Relaxed crystal structures

La2HgC2 (I4/mmm), relaxed in PBEsol:
{"group": "I4/mmm", "cell": {"a": 3.907, "c": 13.212}, "sites": [["Hg", "2a", 0, 0, 0], ["C", "4e", 0, 0, 0.1604], ["La", "4e", 0, 0, 0.3447]]}
